Relaxed structures from a DFT study of these cases:
- solid GeH4; molecular crystal, 4 formula units per primitive cell
- gaseous GeH4; 4 formula units per primitive cell

They can include metastable forms, forms that only their symmetry keeps from distorting, and reference structures, such as a clean host or a free molecule. Many lattices were held, and may come from another functional.

The crystal (GeH4), relaxed in rev-vdW-DF2 with the lattice free:
{"group": "P2_12_12_1", "cell": {"a": 4.581, "b": 7.408, "c": 8.201}, "sites": [["Ge", "4a", 0.1494, 0.9929, 0.6435], ["H", "4a", 0.0356, 0.4598, 0.7031], ["H", "4a", 0.0493, 0.5597, 0.9948], ["H", "4a", 0.117, 0.8644, 0.1803], ["H", "4a", 0.2024, 0.1842, 0.0925]]}
